Relaxed surfaces of Ba3Ag4Ga4 (Immm)

Miller indices refer to the conventional cell with roughly a = 4.7 Å, b = 4.7 Å, c = 27.2 Å. A slab's termination, or an adsorbate's site, needn't be the most stable one. Unless it was free, the lattice is the bulk crystal's, which may come from another functional.

A (112) slab (32 Ag, 24 Ba and 32 Ga atoms), relaxed in r2SCAN with the first 36 atoms held:
88
Lattice="13.2059 0 0 -0.0586 13.9034 0 0 0 28.6274" pbc="T T F"
Ba 1.797 2.012 12.078
Ba 8.4 2.012 12.078
Ag 5.099 3.255 12.382
Ag 11.702 3.255 12.382
Ag 0.117 10.154 12.369
Ag 6.72 10.154 12.369
Ba 3.419 11.552 12.71
Ba 10.022 11.552 12.71
Ag 1.797 5.946 13.039
Ag 8.4 5.946 13.039
Ag 0.117 12.951 13.052
Ag 6.72 12.951 13.052
Ba 5.099 7.189 13.343
Ba 11.702 7.189 13.343
Ga 1.797 8.531 13.671
Ga 8.4 8.531 13.671
Ga 0.176 4.207 14.313
Ga 3.477 4.211 14.314
Ga 6.779 4.207 14.313
Ga 10.08 4.211 14.314
Ga 1.797 13.789 14.956
Ga 8.4 13.789 14.956
Ba 5.157 1.228 15.284
Ba 11.76 1.228 15.284
Ag 1.856 2.471 15.588
Ag 8.459 2.471 15.588
Ag 3.477 9.37 15.575
Ag 10.08 9.37 15.575
Ba 0.176 10.769 15.917
Ba 6.779 10.769 15.917
Ag 5.157 5.162 16.246
Ag 11.76 5.162 16.246
Ag 3.477 12.167 16.259
Ag 10.08 12.167 16.259
Ba 1.856 6.405 16.55
Ba 8.459 6.405 16.55
Ga 10.26 5.468 8.329
Ga 12.86 5.387 8.387
Ba 11.467 2.357 8.604
Ga 1.577 1.447 8.763
Ba 4.939 3.088 8.763
Ga 7.871 1.43 8.907
Ag 8.342 3.976 9.225
Ag 1.624 3.968 9.253
Ag 3.34 11.014 9.442
Ag 9.915 11.039 9.406
Ba 6.522 12.263 9.43
Ba -0.007 12.311 9.493
Ag 3.332 13.788 9.786
Ag 9.737 13.74 9.879
Ag 11.625 7 9.995
Ba 1.767 7.876 9.964
Ba 8.298 7.905 9.999
Ag 5.029 6.664 10.075
Ga 4.928 9.254 10.543
Ga 11.535 9.409 10.587
Ga 3.339 4.918 11.125
Ga 6.76 4.933 11.123
Ga 10.122 4.941 11.061
Ga 0.039 5.027 11.131
Ga 5.28 0.753 11.451
Ga 11.785 0.704 11.588
Ga 5.074 7.713 17.039
Ga 11.579 7.664 17.177
Ga 3.615 3.391 17.496
Ga 0.315 3.499 17.502
Ga 10.099 3.484 17.504
Ga 6.737 3.476 17.566
Ga 5.266 12.912 18.04
Ga 11.873 13.067 18.084
Ba 8.561 0.512 18.628
Ag 5.234 1.418 18.632
Ag 11.83 1.753 18.552
Ba 1.886 0.541 18.663
Ag 7.064 8.58 18.749
Ag 0.263 8.532 18.841
Ba 3.602 10.009 19.134
Ba 10.278 10.058 19.197
Ag 0.255 11.307 19.185
Ag 6.885 11.282 19.221
Ag 2.029 4.449 19.374
Ag 8.517 4.441 19.403
Ga 8.988 6.987 19.72
Ba 11.92 5.329 19.864
Ga 2.076 6.97 19.865
Ba 5.392 6.06 20.024
Ga 3.999 3.03 20.241
Ga 6.599 2.949 20.299

A (112) slab (16 Ag, 12 Ba and 16 Ga atoms), relaxed in r2SCAN with the first 18 atoms held:
44
Lattice="6.603 0 0 -0.0586 13.9034 0 0 0 27.9843" pbc="T T F"
Ga 5.099 0.67 11.75
Ba 1.797 2.012 12.078
Ag 5.099 3.255 12.382
Ag 0.117 10.154 12.369
Ba 3.419 11.552 12.71
Ag 1.797 5.946 13.039
Ag 0.117 12.951 13.052
Ba 5.099 7.189 13.343
Ga 1.797 8.531 13.671
Ga 0.176 4.207 14.313
Ga 3.477 4.211 14.314
Ga 1.797 13.789 14.956
Ba 5.157 1.228 15.284
Ag 1.856 2.471 15.588
Ag 3.477 9.37 15.575
Ba 0.176 10.769 15.917
Ag 5.157 5.162 16.246
Ag 3.477 12.167 16.259
Ga 3.636 5.464 8.337
Ga 6.271 5.337 8.414
Ba 4.863 2.336 8.629
Ga 1.437 1.348 8.85
Ag 1.697 3.915 9.1
Ag 3.328 11.01 9.387
Ba 6.55 12.27 9.49
Ag 3.205 13.687 9.926
Ag 5.012 6.945 10.005
Ba 1.722 7.953 9.995
Ga 4.93 9.37 10.586
Ga 3.454 4.914 11.037
Ga 0.081 4.977 11.074
Ba 1.812 6.494 16.445
Ga 5.012 7.705 17.109
Ga 3.535 3.449 17.423
Ga 0.243 3.469 17.442
Ga 5.226 13.059 18.125
Ba 1.903 0.562 18.556
Ag 5.206 1.732 18.58
Ag 0.303 8.536 18.838
Ag 1.939 4.516 19.186
Ba 3.625 10.041 19.179
Ag 0.233 11.31 19.197
Ba 5.28 5.465 19.772
Ga 2.194 7.005 19.815

A (114) slab (16 Ag, 12 Ba and 16 Ga atoms), relaxed in r2SCAN with the first 22 atoms held:
44
Lattice="6.603 0 0 3.1842 15.0331 0 0 0 26.446" pbc="T T F"
Ag 1.797 3.687 10.866
Ag 6.72 7.941 11.108
Ba 5.099 4.837 11.428
Ga 5.04 12.391 11.446
Ga 3.477 1.72 11.741
Ga 6.779 1.716 11.739
Ba 3.419 9.235 11.74
Ga 1.797 6.078 12.034
Ba 8.342 13.632 12.053
Ag 6.72 10.528 12.372
Ag 5.04 14.782 12.615
Ag 5.157 2.237 13.831
Ag 3.477 6.491 14.074
Ba 1.856 3.387 14.393
Ga 8.4 10.941 14.412
Ga 0.235 0.27 14.707
Ga 3.536 0.266 14.705
Ba 6.779 7.785 14.706
Ga 5.157 4.629 15
Ba 5.099 12.183 15.018
Ag 3.477 9.078 15.338
Ag 8.4 13.332 15.58
Ag 5.074 4.906 8.212
Ba 1.755 6.195 8.393
Ag 3.391 9.357 8.402
Ga 8.135 13.778 8.746
Ga 3.322 3.02 8.839
Ga 6.852 3.023 8.83
Ba 6.59 10.627 8.791
Ba 4.938 14.999 8.996
Ga 4.977 7.4 9.091
Ag 3.3 11.956 9.417
Ag 5.094 1.192 9.613
Ag 1.919 0.795 16.833
Ag 6.897 5.063 17.029
Ga 5.221 9.62 17.355
Ba 5.259 2.021 17.45
Ga 3.345 13.997 17.616
Ga 6.876 13.999 17.607
Ga 2.062 3.241 17.7
Ba 3.608 6.392 17.655
Ag 6.806 7.663 18.044
Ba 8.443 10.824 18.053
Ag 5.124 12.114 18.234

A (107) slab (16 Ag, 12 Ba and 16 Ga atoms), relaxed in r2SCAN with the first 22 atoms held:
44
Lattice="4.7103 0 0 -2.3551 21.0881 0 0 0 26.1691" pbc="T T F"
Ga 0 0.773 10.864
Ga 2.355 6.917 11.006
Ag 0 13.126 11.227
Ag 2.355 19.195 11.28
Ba 0 4.255 11.426
Ba 2.355 10.427 11.603
Ba 0 16.599 11.779
Ag 2.355 1.658 11.926
Ag 0 7.728 11.979
Ga 2.355 13.937 12.199
Ga 0 20.081 12.342
Ga 2.355 18.307 13.827
Ga 2.355 3.363 13.97
Ag 0 9.572 14.19
Ag 2.355 15.642 14.244
Ba 0 0.701 14.39
Ba 2.355 6.873 14.566
Ba 0 13.045 14.743
Ag 0 4.174 14.942
Ag 0 19.192 14.889
Ga 2.355 10.383 15.163
Ga 0 16.527 15.306
Ga 0.005 4.454 7.847
Ga 2.35 2.888 8.175
Ga 2.357 10.552 8.299
Ba 0.003 7.895 8.377
Ag 0 16.814 8.478
Ag -0.005 1.908 8.596
Ba 2.356 14.058 8.67
Ba -0.002 20.351 8.79
Ag 2.36 5.398 8.882
Ag 0.002 11.394 8.969
Ga 2.355 17.514 9.284
Ga 0.001 20.874 16.885
Ag -0.002 5.905 17.2
Ag 2.35 11.902 17.287
Ba 2.357 18.037 17.379
Ba 2.355 3.241 17.499
Ag 0.005 15.392 17.573
Ag 0 0.486 17.691
Ba -0.003 9.404 17.792
Ga 2.353 6.747 17.87
Ga 2.36 14.411 17.994
Ga -0.005 12.845 18.322

A (103) slab (12 Ag, 9 Ba and 12 Ga atoms), relaxed in r2SCAN:
33
Lattice="4.7103 0 0 -2.3551 15.1851 0 0 0 28.525" pbc="T T F"
Ba 2.355 1.52 8.087
Ag 0 13.344 8.904
Ga 0 3.828 9.291
Ga 2.355 14.282 9.374
Ag 2.355 5.011 9.936
Ba 2.355 10.854 10.091
Ag 0 1.472 10.535
Ga 2.355 7.403 11.037
Ga 2.355 2.711 11.254
Ag 0 8.552 11.423
Ba 0 14.526 12.085
Ba 0 5.243 12.512
Ag 0 11.107 12.71
Ga 0 1.801 13.172
Ga 2.355 12.251 13.309
Ag 2.355 3.025 13.907
Ba 2.355 8.84 14.263
Ag 2.355 14.654 14.618
Ga 2.355 5.429 15.216
Ga 2.355 0.693 15.353
Ag 0 6.572 15.815
Ba 0 12.436 16.013
Ba 0 3.154 16.44
Ag 0 9.127 17.102
Ga 2.355 14.969 17.271
Ga 2.355 10.277 17.488
Ag 2.355 1.022 17.99
Ba 2.355 6.825 18.434
Ag 2.355 12.669 18.589
Ga 2.355 3.398 19.151
Ga 0 13.851 19.234
Ag 0 4.335 19.621
Ba 0 0.974 20.438

A (105) slab (12 Ag, 9 Ba and 12 Ga atoms), relaxed in r2SCAN with the first 14 atoms held:
33
Lattice="4.7103 0 0 -2.3551 17.783 0 0 0 26.3179" pbc="T T F"
Ga 0 2.12 11.414
Ba 0 5.647 11.389
Ag 0 9.164 11.355
Ag 2.355 3.17 12.314
Ag 2.355 17.345 12.269
Ga 2.355 0.612 13.169
Ag 0 11.351 13.228
Ba 0 14.868 13.194
Ga 2.355 5.192 14.045
Ba 2.355 8.752 14.049
Ga 2.355 12.313 14.052
Ba 0 2.637 14.903
Ag 0 6.154 14.869
Ga 2.355 16.893 14.929
Ga 0 5.467 7.863
Ga 2.355 3.938 8.479
Ag 2.355 6.518 8.752
Ag 0 2.987 9.025
Ba 2.355 0.335 9.645
Ag 0 14.502 9.923
Ba 2.355 11.759 10.577
Ga 2.355 15.327 10.6
Ga 2.355 8.188 10.699
Ag 2.355 0.179 15.803
Ag 2.355 14.359 15.79
Ga 0 15.427 16.65
Ag 0 8.319 16.769
Ba 0 11.938 16.766
Ga 2.355 9.307 17.303
Ga 2.355 2.172 17.533
Ba 2.355 5.714 17.515
Ag 0 2.995 18.214
Ba 2.355 17.282 18.278

A (110) slab (16 Ag, 12 Ba and 16 Ga atoms), relaxed in r2SCAN with the first 16 atoms held:
44
Lattice="6.603 0 0 -3.3015 13.5059 0 0 0 29.0038" pbc="T T F"
Ba 3.36 0 12.851
Ag 0.059 1.44 12.851
Ga 0.059 6.751 12.851
Ga 3.36 6.755 12.851
Ag 3.36 12.066 12.851
Ga 1.739 2.706 14.502
Ba 5.04 4.088 14.502
Ag 1.739 5.368 14.502
Ag -1.563 8.138 14.502
Ba 1.739 9.418 14.502
Ga -1.563 10.8 14.502
Ba 0.117 0 16.152
Ag 3.419 1.44 16.152
Ga 0.117 6.755 16.152
Ga 3.419 6.751 16.152
Ag 0.117 12.066 16.152
Ba 4.763 4.19 7.914
Ga 1.212 2.878 8.294
Ag 1.578 5.503 8.588
Ba 3.259 13.42 9.388
Ag 3.172 1.497 9.45
Ga -0.307 6.785 9.849
Ag 0.065 12.245 9.785
Ga 3.548 6.732 9.888
Ga 5.215 2.544 10.881
Ag 1.661 8.106 11.133
Ba -1.638 9.534 11.201
Ga 1.609 10.739 11.275
Ba 1.763 3.991 11.389
Ag 5.029 5.076 11.402
Ag 1.75 8.43 17.602
Ba -1.587 9.515 17.615
Ga 5.17 2.767 17.729
Ba 1.814 3.972 17.803
Ag 5.118 5.4 17.871
Ga 1.564 10.961 18.123
Ga 3.231 6.774 19.116
Ag 0.111 1.261 19.219
Ga 0.483 6.721 19.155
Ba 3.52 0.086 19.616
Ag 3.607 12.009 19.554
Ag -1.402 8.002 20.416
Ga -1.036 10.628 20.71
Ba 2.016 9.316 21.09

A (101) slab (24 Ag, 18 Ba and 24 Ga atoms), relaxed in r2SCAN:
66
Lattice="9.4206 0 0 -2.3551 13.7026 0 0 0 29.4827" pbc="T T F"
Ba 7.06 13.4 8.198
Ba 2.351 4.171 8.637
Ba 7.066 4.203 8.646
Ga 0.005 6.7 9.202
Ga 4.699 6.691 9.155
Ag 2.355 8.005 9.434
Ag 7.058 8 9.478
Ga 2.351 10.617 9.924
Ag 0.021 11.859 10.034
Ag 4.683 11.854 10.037
Ga 7.059 10.602 10.058
Ag 7.03 1.046 10.26
Ag 2.383 1.052 10.262
Ga -0.005 2.27 10.31
Ga 4.709 2.278 10.529
Ag 0 4.791 11.095
Ag 4.704 4.847 11.105
Ga 2.332 6.158 11.384
Ga 7.081 6.151 11.409
Ba 0.013 8.906 11.824
Ba 4.694 8.882 11.82
Ba 2.355 13.029 12.419
Ba 7.067 13.041 12.486
Ba 7.076 3.143 13.167
Ba 2.343 3.166 13.186
Ga -0.019 5.839 13.558
Ga 4.73 5.829 13.591
Ag 2.356 7.234 13.848
Ag 7.063 7.261 13.845
Ga 2.357 9.935 14.114
Ga 7.064 9.938 14.09
Ag 0.001 11.146 14.442
Ag 4.71 11.146 14.439
Ag 2.354 0.213 15.041
Ag 7.065 0.213 15.044
Ga -0.002 1.424 15.369
Ga 4.711 1.42 15.393
Ag -0.001 4.125 15.635
Ag 4.713 4.097 15.638
Ga 2.374 5.52 15.925
Ga 7.046 5.529 15.892
Ba 0.012 8.193 16.297
Ba 4.7 8.216 16.316
Ba 2.354 12.02 16.996
Ba 7.066 12.032 17.064
Ba 2.342 2.452 17.658
Ba 7.082 2.476 17.663
Ga 0.024 5.2 18.099
Ga 4.694 5.208 18.073
Ag 7.071 6.511 18.377
Ag 2.355 6.568 18.388
Ga 7.067 9.08 18.954
Ga 2.36 9.089 19.173
Ag -0.028 10.307 19.221
Ag 4.746 10.313 19.223
Ga 4.717 0.757 19.425
Ag -0.021 13.202 19.448
Ag 4.738 13.208 19.445
Ga 0.004 0.742 19.558
Ag 0 3.354 20.048
Ag 4.717 3.358 20.004
Ga 2.35 4.658 20.28
Ga 7.077 4.668 20.328
Ba 0.004 7.188 20.846
Ba 4.709 7.156 20.836
Ba 2.361 11.661 21.285
